Relaxed structures: Fm-3m GeTe(100) on P-31m CdAs2O6(10-10)

5 cells of GeTe(100) on 4 of CdAs2O6(10-10), with [031] along [1-210]; the film is strained by +3.8% and +3.1% in the plane and −0.2% along its normal. The learned potential PET-MAD placed the film on the substrate, for up to three pairs of terminations. DFT then relaxed up to 6 Å on each side of the interface, with the rest of the substrate held and the rest of the film rigid, and the same atoms of each slab alone.

The interface (40 As, 20 Cd, 40 Ge, 120 O and 40 Te atoms), relaxed in r2SCAN+rVV10:
260
Lattice="9.6884 0 0 0 9.7544 0 0 0 57.6" pbc="T T F"
O 3.599 1.444 6.734
O 8.444 1.444 6.734
O 1.259 3.412 6.717
O 6.103 3.412 6.717
O 3.599 6.322 6.734
O 8.444 6.322 6.734
O 1.259 8.289 6.717
O 6.103 8.289 6.717
As 2.425 2.431 7.336
As 7.27 2.431 7.336
As 2.425 7.308 7.336
As 7.27 7.308 7.336
Cd 4.842 0 8.338
Cd 9.687 0 8.338
Cd 4.842 4.877 8.338
Cd 9.687 4.877 8.338
O 1.72 1.437 8.663
O 6.565 1.437 8.663
O 3.122 3.436 8.661
O 7.966 3.436 8.661
O 1.72 6.314 8.663
O 6.565 6.314 8.663
O 3.122 8.313 8.661
O 7.966 8.313 8.661
As 2.422 2.437 10.07
As 7.266 2.437 10.07
As 2.422 7.314 10.07
As 7.266 7.314 10.07
O 3.927 1.403 10.182
O 8.771 1.403 10.182
O 0.917 3.471 10.182
O 5.761 3.471 10.182
O 3.927 6.28 10.182
O 8.771 6.28 10.182
O 0.917 8.349 10.182
O 5.761 8.349 10.182
O 1.514 1.42 11.269
O 6.358 1.42 11.269
O 3.331 3.456 11.267
O 8.175 3.456 11.267
O 1.514 6.298 11.269
O 6.358 6.298 11.269
O 3.331 8.333 11.267
O 8.175 8.333 11.267
As 0 2.437 11.406
As 4.844 2.437 11.406
As 0 7.315 11.406
As 4.844 7.315 11.406
Cd 2.422 0 12.809
Cd 7.266 0 12.809
O 4.242 1.415 12.809
O 9.086 1.415 12.809
O 0.602 3.462 12.809
O 5.447 3.462 12.809
Cd 2.422 4.877 12.809
Cd 7.266 4.877 12.809
O 4.242 6.293 12.809
O 9.086 6.293 12.809
O 0.602 8.339 12.809
O 5.447 8.339 12.809
As 0 2.439 14.207
As 4.844 2.439 14.207
As 0 7.316 14.207
As 4.844 7.316 14.207
O 1.512 1.415 14.385
O 6.356 1.415 14.385
O 3.332 3.462 14.385
O 8.176 3.462 14.385
O 1.512 6.293 14.385
O 6.356 6.293 14.385
O 3.332 8.339 14.385
O 8.176 8.339 14.385
O 3.934 1.415 15.428
O 8.778 1.415 15.428
O 0.91 3.462 15.428
O 5.754 3.462 15.428
O 3.934 6.293 15.428
O 8.778 6.293 15.428
O 0.91 8.339 15.428
O 5.754 8.339 15.428
As 2.422 2.439 15.606
As 7.266 2.439 15.606
As 2.422 7.316 15.606
As 7.266 7.316 15.606
Cd 0 0 17.004
Cd 4.844 0 17.004
O 1.82 1.415 17.004
O 6.664 1.415 17.004
O 3.025 3.462 17.004
O 7.869 3.462 17.004
Cd 0 4.877 17.004
Cd 4.844 4.877 17.004
O 1.82 6.293 17.004
O 6.664 6.293 17.004
O 3.025 8.339 17.004
O 7.869 8.339 17.004
As 2.422 2.439 18.402
As 7.266 2.439 18.402
As 2.422 7.316 18.402
As 7.266 7.316 18.402
O 3.934 1.415 18.58
O 8.778 1.415 18.58
O 0.91 3.462 18.58
O 5.754 3.462 18.58
O 3.934 6.293 18.58
O 8.778 6.293 18.58
O 0.91 8.339 18.58
O 5.754 8.339 18.58
O 1.512 1.415 19.623
O 6.356 1.415 19.623
O 3.332 3.462 19.623
O 8.176 3.462 19.623
O 1.512 6.293 19.623
O 6.356 6.293 19.623
O 3.332 8.339 19.623
O 8.176 8.339 19.623
As 0 2.439 19.801
As 4.844 2.439 19.801
As 0 7.316 19.801
As 4.844 7.316 19.801
Cd 2.422 0 21.199
Cd 7.266 0 21.199
O 4.242 1.415 21.199
O 9.086 1.415 21.199
O 0.602 3.462 21.199
O 5.447 3.462 21.199
Cd 2.422 4.877 21.199
Cd 7.266 4.877 21.199
O 4.242 6.293 21.199
O 9.086 6.293 21.199
O 0.602 8.339 21.199
O 5.447 8.339 21.199
As 4.858 2.435 22.592
As 9.673 2.447 22.584
As 4.853 7.313 22.595
As 9.675 7.318 22.599
O 1.509 1.426 22.723
O 8.168 3.451 22.726
O 6.365 1.421 22.796
O 3.336 3.479 22.794
O 1.501 6.299 22.774
O 6.362 6.293 22.796
O 3.328 8.337 22.766
O 8.183 8.344 22.785
O 3.956 1.42 23.81
O 8.782 1.441 23.817
O 0.921 3.437 23.844
O 5.753 3.49 23.785
O 3.929 6.275 23.799
O 0.933 8.332 23.849
O 5.749 8.36 23.797
As 2.424 2.41 23.939
O 8.783 6.313 23.854
As 7.27 2.469 24.01
As 2.438 7.314 23.961
As 7.254 7.326 24.027
Cd 9.625 0.002 25.328
O 1.849 1.239 25.257
O 7.907 3.64 25.252
Cd 4.953 4.794 25.386
Cd 0.047 4.911 25.421
O 1.814 6.263 25.385
O 6.601 6.39 25.444
O 3.153 8.248 25.428
O 7.861 8.386 25.375
Cd 5.062 0.034 25.454
O 6.717 1.591 25.466
O 2.972 3.357 25.484
As 2.625 2.03 26.64
As 2.816 7.013 26.669
As 7.484 2.818 26.837
As 7.197 7.484 26.86
O 4.021 1.251 27.026
O 4.043 5.971 26.998
O 6.002 3.743 27.163
O 5.85 8.538 27.19
O 9.165 0.325 27.348
O 8.944 4.745 27.424
O 1.441 2.362 27.736
O 1.929 7.607 27.907
Ge 0.231 0.856 28.8
Ge 5.285 3.737 28.982
Ge 9.293 4.955 29.146
Ge 5.96 9.038 29.339
Te 3.47 0.24 29.954
Te 2.011 4.402 29.989
Te 5.271 6.431 30.007
Te 9.105 7.501 29.997
Te 7.734 3.016 30.102
Ge 2.409 7.227 30.099
Ge 3.704 0.239 32.7
Ge 9.303 7.958 32.821
Te 4.497 3.505 32.93
Ge 1.756 4.229 32.862
Ge 5.506 6.139 32.879
Te 6.512 9.391 32.862
Te 0.654 1.62 32.965
Ge 7.604 2.277 33.04
Te 2.534 7.395 32.999
Te 8.289 5.423 33.093
Te 3.516 0.614 35.917
Ge 0.61 1.59 35.917
Te 7.392 2.565 35.917
Ge 4.485 3.54 35.917
Te 1.579 4.516 35.917
Ge 8.36 5.491 35.917
Te 5.454 6.467 35.917
Ge 2.547 7.442 35.917
Te 9.329 8.418 35.917
Ge 6.423 9.393 35.917
Ge 3.516 0.614 38.885
Te 0.61 1.59 38.885
Ge 7.392 2.565 38.885
Te 4.485 3.54 38.885
Ge 1.579 4.516 38.885
Te 8.36 5.491 38.885
Ge 5.454 6.467 38.885
Te 2.547 7.442 38.885
Ge 9.329 8.418 38.885
Te 6.423 9.393 38.885
Te 3.516 0.614 41.852
Ge 0.61 1.59 41.852
Te 7.392 2.565 41.852
Ge 4.485 3.54 41.852
Te 1.579 4.516 41.852
Ge 8.36 5.491 41.852
Te 5.454 6.467 41.852
Ge 2.547 7.442 41.852
Te 9.329 8.418 41.852
Ge 6.423 9.393 41.852
Ge 3.516 0.614 44.819
Te 0.61 1.59 44.819
Ge 7.392 2.565 44.819
Te 4.485 3.54 44.819
Ge 1.579 4.516 44.819
Te 8.36 5.491 44.819
Ge 5.454 6.467 44.819
Te 2.547 7.442 44.819
Ge 9.329 8.418 44.819
Te 6.423 9.393 44.819
Te 3.589 0.452 47.968
Te 7.465 2.403 47.968
Te 1.652 4.354 47.968
Te 5.527 6.305 47.968
Te 9.402 8.255 47.968
Ge 0.561 1.705 48.063
Ge 4.437 3.655 48.063
Ge 8.312 5.606 48.063
Ge 2.499 7.557 48.063
Ge 6.374 9.508 48.063
Ge 3.447 0.774 50.717
Ge 7.322 2.725 50.717
Ge 1.509 4.676 50.717
Ge 5.385 6.626 50.717
Ge 9.26 8.577 50.717
Te 0.685 1.413 50.858
Te 4.561 3.364 50.858
Te 8.436 5.314 50.858
Te 2.623 7.265 50.858
Te 6.498 9.216 50.858

The strained slab of Fm-3m GeTe(100) alone (40 Ge and 40 Te atoms), relaxed in r2SCAN+rVV10:
80
Lattice="9.6884 0 0 0 9.7544 0 0 0 34.56" pbc="T T F"
Te 3.618 0.574 6.797
Te 7.494 2.525 6.797
Te 1.68 4.476 6.797
Te 5.556 6.427 6.797
Te 9.431 8.378 6.797
Ge 0.57 1.882 6.965
Ge 4.445 3.833 6.965
Ge 8.32 5.783 6.965
Ge 2.507 7.734 6.965
Ge 6.383 9.685 6.965
Ge 3.496 0.857 9.609
Ge 7.371 2.808 9.609
Ge 1.558 4.759 9.609
Ge 5.434 6.71 9.609
Ge 9.309 8.661 9.609
Te 0.712 1.565 9.718
Te 4.587 3.516 9.718
Te 8.462 5.467 9.718
Te 2.649 7.418 9.718
Te 6.524 9.369 9.718
Te 3.551 0.73 12.831
Ge 0.645 1.705 12.831
Te 7.426 2.68 12.831
Ge 4.52 3.656 12.831
Te 1.613 4.631 12.831
Ge 8.395 5.607 12.831
Te 5.489 6.582 12.831
Ge 2.582 7.558 12.831
Te 9.364 8.533 12.831
Ge 6.458 9.508 12.831
Ge 3.551 0.73 15.799
Te 0.645 1.705 15.799
Ge 7.426 2.68 15.799
Te 4.52 3.656 15.799
Ge 1.613 4.631 15.799
Te 8.395 5.607 15.799
Ge 5.489 6.582 15.799
Te 2.582 7.558 15.799
Ge 9.364 8.533 15.799
Te 6.458 9.508 15.799
Te 3.551 0.73 18.766
Ge 0.645 1.705 18.766
Te 7.426 2.68 18.766
Ge 4.52 3.656 18.766
Te 1.613 4.631 18.766
Ge 8.395 5.607 18.766
Te 5.489 6.582 18.766
Ge 2.582 7.558 18.766
Te 9.364 8.533 18.766
Ge 6.458 9.508 18.766
Ge 3.551 0.73 21.733
Te 0.645 1.705 21.733
Ge 7.426 2.68 21.733
Te 4.52 3.656 21.733
Ge 1.613 4.631 21.733
Te 8.395 5.607 21.733
Ge 5.489 6.582 21.733
Te 2.582 7.558 21.733
Ge 9.364 8.533 21.733
Te 6.458 9.508 21.733
Te 3.624 0.567 24.882
Te 7.5 2.518 24.882
Te 1.687 4.469 24.882
Te 5.562 6.42 24.882
Te 9.437 8.371 24.882
Ge 0.596 1.82 24.977
Ge 4.472 3.771 24.977
Ge 8.347 5.722 24.977
Ge 2.534 7.673 24.977
Ge 6.409 9.623 24.977
Ge 3.482 0.889 27.631
Ge 7.357 2.84 27.631
Ge 1.544 4.791 27.631
Ge 5.419 6.742 27.631
Ge 9.295 8.693 27.631
Te 0.72 1.528 27.772
Te 4.595 3.479 27.772
Te 8.471 5.43 27.772
Te 2.658 7.381 27.772
Te 6.533 9.332 27.772
